Relaxed structures from a DFT study of the reaction SiH2* → SiH* + H* (decomposition of an adsorbed fragment; the group's H moves to a surface Si atom that is bonded to its site) bridging neighbouring atoms of two dimers in one row (Si and Si) on otherwise clean Si(001)-2×1, with one P atom just under the site

They can include metastable forms and reference structures, such as a clean host or a free molecule. Learned potentials proposed many of the starting structures, and made any amorphous part.

A slab (H34PSi112, net moment 1 μB), relaxed in r2SCAN+rVV10 with the first 64 atoms held:
147
Lattice="15.3748 0 0 0 15.3748 0 0 0 25" pbc="T T F"
H 1.922 0.789 6
H 5.766 0.789 6
H 9.609 0.789 6
H 13.453 0.789 6
H 1.922 3.055 6
H 5.766 3.055 6
H 9.609 3.055 6
H 13.453 3.055 6
H 1.922 4.633 6
H 5.766 4.633 6
H 9.609 4.633 6
H 13.453 4.633 6
H 1.922 6.899 6
H 5.766 6.899 6
H 9.609 6.899 6
H 13.453 6.899 6
H 1.922 8.476 6
H 5.766 8.476 6
H 9.609 8.476 6
H 13.453 8.476 6
H 1.922 10.742 6
H 5.766 10.742 6
H 9.609 10.742 6
H 13.453 10.742 6
H 1.922 12.32 6
H 5.766 12.32 6
H 9.609 12.32 6
H 13.453 12.32 6
H 1.922 14.586 6
H 5.766 14.586 6
H 9.609 14.586 6
H 13.453 14.586 6
Si 1.922 1.922 6.968
Si 5.766 1.922 6.968
Si 9.609 1.922 6.968
Si 13.453 1.922 6.968
Si 1.922 5.766 6.968
Si 5.766 5.766 6.968
Si 9.609 5.766 6.968
Si 13.453 5.766 6.968
Si 1.922 9.609 6.968
Si 5.766 9.609 6.968
Si 9.609 9.609 6.968
Si 13.453 9.609 6.968
Si 1.922 13.453 6.968
Si 5.766 13.453 6.968
Si 9.609 13.453 6.968
Si 13.453 13.453 6.968
Si 0 1.922 8.327
Si 3.844 1.922 8.327
Si 7.687 1.922 8.327
Si 11.531 1.922 8.327
Si 0 5.766 8.327
Si 3.844 5.766 8.327
Si 7.687 5.766 8.327
Si 11.531 5.766 8.327
Si 0 9.609 8.327
Si 3.844 9.609 8.327
Si 7.687 9.609 8.327
Si 11.531 9.609 8.327
Si 0 13.453 8.327
Si 3.844 13.453 8.327
Si 7.687 13.453 8.327
Si 11.531 13.453 8.327
Si 15.339 -0.001 9.696
Si 3.875 3.849 9.694
Si 7.647 3.845 9.686
Si 15.326 3.844 9.676
Si 11.549 3.853 9.691
Si 3.882 7.678 9.661
Si 7.668 7.689 9.666
Si 11.585 7.679 9.686
Si 15.347 7.685 9.686
Si 3.852 11.539 9.673
Si 7.646 11.53 9.68
Si 11.572 11.534 9.673
Si 15.321 11.532 9.674
Si 3.907 15.372 9.688
Si 7.674 15.373 9.696
Si 11.553 15.37 9.714
Si 1.946 0.002 10.937
Si 1.903 3.844 10.944
Si 1.945 7.686 10.938
Si 9.616 7.69 10.942
Si 1.893 11.537 10.942
Si 9.613 11.559 10.93
Si 9.587 3.836 10.972
Si 9.6 15.365 11.018
Si 13.443 3.836 11.124
Si 5.774 7.678 11.082
Si 13.471 7.686 11.148
Si 13.45 11.531 11.13
Si 5.735 11.563 11.103
Si 5.769 3.826 11.151
Si 5.797 15.372 11.151
Si 13.454 15.368 11.163
Si 9.763 9.633 12.203
Si 1.928 1.921 12.269
Si 9.591 1.928 12.323
Si 1.95 5.769 12.268
Si 9.605 5.779 12.275
Si 1.931 9.609 12.26
Si 9.613 13.423 12.335
Si 1.918 13.458 12.271
Si 5.688 9.611 12.426
Si 13.461 5.748 12.533
Si 5.788 5.784 12.526
Si 13.469 9.614 12.543
Si 5.79 1.912 12.573
Si 13.452 1.934 12.553
Si 5.77 13.443 12.57
Si 13.436 13.433 12.562
Si 7.79 9.611 13.46
Si 3.748 1.808 13.798
Si 0.111 2.029 13.798
Si 11.425 1.974 13.806
Si 7.803 2.061 13.834
Si 0.121 5.651 13.802
P 7.814 5.729 13.754
Si 11.418 5.733 13.775
Si 3.771 5.875 13.82
Si 3.745 9.503 13.794
Si 0.12 9.714 13.795
Si 11.458 9.708 13.805
Si 0.099 13.337 13.803
Si 11.422 13.294 13.83
Si 3.737 13.569 13.801
Si 7.787 13.397 13.862
Si 2.876 3.838 14.536
Si 1.004 7.683 14.528
Si 2.866 11.538 14.528
Si 0.983 15.368 14.534
Si 8.478 7.733 14.747
Si 10.727 15.335 14.733
Si 8.458 0.038 14.873
Si 10.623 3.87 14.947
Si 10.86 7.71 14.905
Si 8.664 11.395 14.899
Si 3.209 0.003 15.264
Si 0.652 3.84 15.259
Si 8.208 3.95 15.294
Si 3.234 7.695 15.267
Si 0.646 11.523 15.255
Si 11.02 11.477 15.321
H 6.093 9.583 15.86
Si 7.594 9.559 15.954
H 11.209 7.693 16.355

A slab (H34PSi112, net moment 1 μB), relaxed in r2SCAN+rVV10 with the first 64 atoms held:
147
Lattice="15.3748 0 0 0 15.3748 0 0 0 25" pbc="T T F"
H 1.922 0.789 6
H 5.766 0.789 6
H 9.609 0.789 6
H 13.453 0.789 6
H 1.922 3.055 6
H 5.766 3.055 6
H 9.609 3.055 6
H 13.453 3.055 6
H 1.922 4.633 6
H 5.766 4.633 6
H 9.609 4.633 6
H 13.453 4.633 6
H 1.922 6.899 6
H 5.766 6.899 6
H 9.609 6.899 6
H 13.453 6.899 6
H 1.922 8.476 6
H 5.766 8.476 6
H 9.609 8.476 6
H 13.453 8.476 6
H 1.922 10.742 6
H 5.766 10.742 6
H 9.609 10.742 6
H 13.453 10.742 6
H 1.922 12.32 6
H 5.766 12.32 6
H 9.609 12.32 6
H 13.453 12.32 6
H 1.922 14.586 6
H 5.766 14.586 6
H 9.609 14.586 6
H 13.453 14.586 6
Si 1.922 1.922 6.968
Si 5.766 1.922 6.968
Si 9.609 1.922 6.968
Si 13.453 1.922 6.968
Si 1.922 5.766 6.968
Si 5.766 5.766 6.968
Si 9.609 5.766 6.968
Si 13.453 5.766 6.968
Si 1.922 9.609 6.968
Si 5.766 9.609 6.968
Si 9.609 9.609 6.968
Si 13.453 9.609 6.968
Si 1.922 13.453 6.968
Si 5.766 13.453 6.968
Si 9.609 13.453 6.968
Si 13.453 13.453 6.968
Si 0 1.922 8.327
Si 3.844 1.922 8.327
Si 7.687 1.922 8.327
Si 11.531 1.922 8.327
Si 0 5.766 8.327
Si 3.844 5.766 8.327
Si 7.687 5.766 8.327
Si 11.531 5.766 8.327
Si 0 9.609 8.327
Si 3.844 9.609 8.327
Si 7.687 9.609 8.327
Si 11.531 9.609 8.327
Si 0 13.453 8.327
Si 3.844 13.453 8.327
Si 7.687 13.453 8.327
Si 11.531 13.453 8.327
Si 3.903 -0.001 9.684
Si 15.343 0 9.69
Si 7.643 3.844 9.688
Si 11.543 3.85 9.698
Si 15.318 3.844 9.683
Si 3.872 3.851 9.698
Si 3.889 7.679 9.664
Si 7.674 7.69 9.668
Si 11.594 7.68 9.683
Si 15.358 7.685 9.681
Si 3.845 11.539 9.669
Si 7.639 11.53 9.677
Si 11.564 11.534 9.676
Si 15.312 11.532 9.679
Si 7.674 15.372 9.694
Si 11.565 15.368 9.707
Si 1.944 0.004 10.938
Si 1.898 3.847 10.949
Si 1.952 7.686 10.939
Si 9.625 7.671 10.938
Si 1.889 11.537 10.941
Si 9.601 11.533 10.93
Si 9.577 3.832 10.981
Si 9.61 15.354 11.004
Si 5.794 0.01 11.141
Si 13.433 3.836 11.14
Si 5.783 7.681 11.09
Si 13.487 7.679 11.137
Si 13.435 11.529 11.141
Si 5.727 11.563 11.094
Si 5.769 3.841 11.157
Si 13.465 15.373 11.156
Si 9.763 9.601 12.207
Si 1.925 1.922 12.271
Si 9.612 1.912 12.317
Si 1.957 5.772 12.276
Si 9.639 5.772 12.285
Si 1.934 9.61 12.258
Si 9.603 13.406 12.31
Si 1.91 13.46 12.267
Si 5.693 9.621 12.43
Si 5.809 5.797 12.544
Si 13.455 5.757 12.538
Si 13.473 9.599 12.539
Si 5.742 13.454 12.544
Si 5.781 1.919 12.567
Si 13.442 1.925 12.565
Si 13.436 13.444 12.557
Si 7.795 9.654 13.468
Si 3.744 1.815 13.798
Si 11.415 1.87 13.823
Si 0.107 2.027 13.801
Si 7.797 2.086 13.826
Si 0.119 5.656 13.802
P 7.853 5.792 13.764
Si 11.433 5.847 13.796
Si 3.783 5.882 13.826
Si 3.746 9.506 13.796
Si 11.464 9.495 13.801
Si 0.124 9.705 13.79
Si 0.097 13.344 13.803
Si 7.75 13.411 13.831
Si 11.403 13.467 13.809
Si 3.724 13.576 13.799
Si 2.882 3.848 14.538
Si 1.01 7.679 14.532
Si 2.861 11.539 14.522
Si 0.985 15.373 14.536
Si 8.678 0.06 14.582
Si 8.681 7.772 14.736
Si 10.649 3.873 14.756
Si 8.507 11.42 14.916
Si 10.9 11.467 14.954
Si 0.642 11.522 15.246
Si 10.904 15.353 15.16
Si 3.212 0.008 15.267
Si 0.658 3.843 15.252
Si 8.303 3.97 15.257
Si 3.24 7.7 15.272
Si 11.002 7.669 15.264
H 6.104 9.503 15.833
Si 7.604 9.497 15.962
H 11.332 11.455 16.382

A slab (H34PSi112, net moment 1 μB), relaxed in r2SCAN+rVV10 with the first 64 atoms held:
147
Lattice="15.3748 0 0 0 15.3748 0 0 0 25" pbc="T T F"
H 1.922 0.789 6
H 5.766 0.789 6
H 9.609 0.789 6
H 13.453 0.789 6
H 1.922 3.055 6
H 5.766 3.055 6
H 9.609 3.055 6
H 13.453 3.055 6
H 1.922 4.633 6
H 5.766 4.633 6
H 9.609 4.633 6
H 13.453 4.633 6
H 1.922 6.899 6
H 5.766 6.899 6
H 9.609 6.899 6
H 13.453 6.899 6
H 1.922 8.476 6
H 5.766 8.476 6
H 9.609 8.476 6
H 13.453 8.476 6
H 1.922 10.742 6
H 5.766 10.742 6
H 9.609 10.742 6
H 13.453 10.742 6
H 1.922 12.32 6
H 5.766 12.32 6
H 9.609 12.32 6
H 13.453 12.32 6
H 1.922 14.586 6
H 5.766 14.586 6
H 9.609 14.586 6
H 13.453 14.586 6
Si 1.922 1.922 6.968
Si 5.766 1.922 6.968
Si 9.609 1.922 6.968
Si 13.453 1.922 6.968
Si 1.922 5.766 6.968
Si 5.766 5.766 6.968
Si 9.609 5.766 6.968
Si 13.453 5.766 6.968
Si 1.922 9.609 6.968
Si 5.766 9.609 6.968
Si 9.609 9.609 6.968
Si 13.453 9.609 6.968
Si 1.922 13.453 6.968
Si 5.766 13.453 6.968
Si 9.609 13.453 6.968
Si 13.453 13.453 6.968
Si 0 1.922 8.327
Si 3.844 1.922 8.327
Si 7.687 1.922 8.327
Si 11.531 1.922 8.327
Si 0 5.766 8.327
Si 3.844 5.766 8.327
Si 7.687 5.766 8.327
Si 11.531 5.766 8.327
Si 0 9.609 8.327
Si 3.844 9.609 8.327
Si 7.687 9.609 8.327
Si 11.531 9.609 8.327
Si 0 13.453 8.327
Si 3.844 13.453 8.327
Si 7.687 13.453 8.327
Si 11.531 13.453 8.327
Si 15.34 -0.001 9.694
Si 3.878 3.848 9.696
Si 7.646 3.845 9.688
Si 15.328 3.845 9.675
Si 11.552 3.854 9.689
Si 3.881 7.677 9.66
Si 7.667 7.689 9.667
Si 11.584 7.68 9.687
Si 15.346 7.685 9.687
Si 3.858 11.54 9.676
Si 7.65 11.533 9.685
Si 11.576 11.534 9.672
Si 15.324 11.532 9.674
Si 3.905 15.372 9.687
Si 7.662 15.372 9.691
Si 11.551 15.368 9.711
Si 1.945 0.002 10.939
Si 1.904 3.844 10.944
Si 1.945 7.686 10.938
Si 9.615 7.689 10.944
Si 1.897 11.537 10.941
Si 9.622 11.561 10.933
Si 9.591 3.84 10.97
Si 9.59 15.363 11.003
Si 13.444 3.837 11.122
Si 5.773 7.677 11.083
Si 13.469 7.685 11.15
Si 13.452 11.53 11.131
Si 5.739 11.568 11.111
Si 5.772 3.821 11.158
Si 5.789 15.372 11.152
Si 13.453 15.366 11.157
Si 9.761 9.632 12.205
Si 1.926 1.922 12.271
Si 9.568 1.926 12.305
Si 1.949 5.769 12.269
Si 9.604 5.779 12.282
Si 1.931 9.61 12.259
Si 9.595 13.429 12.336
Si 1.919 13.458 12.272
Si 5.687 9.611 12.425
Si 13.451 1.93 12.544
Si 13.458 5.746 12.534
Si 5.788 5.782 12.527
Si 13.467 9.614 12.545
Si 5.797 1.907 12.581
Si 13.437 13.435 12.559
Si 5.78 13.451 12.581
Si 7.787 9.615 13.46
Si 3.748 1.809 13.799
Si 0.106 2.029 13.797
Si 7.814 1.991 13.843
Si 11.419 1.973 13.786
Si 0.118 5.651 13.801
P 7.812 5.724 13.757
Si 11.417 5.725 13.785
Si 3.769 5.873 13.821
Si 3.743 9.504 13.793
Si 0.12 9.713 13.794
Si 11.455 9.705 13.807
Si 0.099 13.335 13.803
Si 11.426 13.289 13.835
Si 3.738 13.572 13.802
Si 7.796 13.465 13.881
Si 2.87 3.837 14.539
Si 1.002 7.682 14.528
Si 2.866 11.54 14.528
Si 10.551 15.326 14.542
Si 0.978 15.368 14.534
Si 8.473 7.735 14.755
Si 10.596 3.855 14.937
Si 10.856 7.708 14.91
Si 8.632 11.418 14.886
Si 8.341 0.038 15.133
Si 3.202 0.004 15.262
Si 0.642 3.84 15.26
Si 8.191 3.916 15.275
Si 3.232 7.695 15.265
Si 0.646 11.522 15.256
Si 10.989 11.474 15.32
H 6.089 9.574 15.865
Si 7.59 9.568 15.954
H 11.205 7.695 16.36
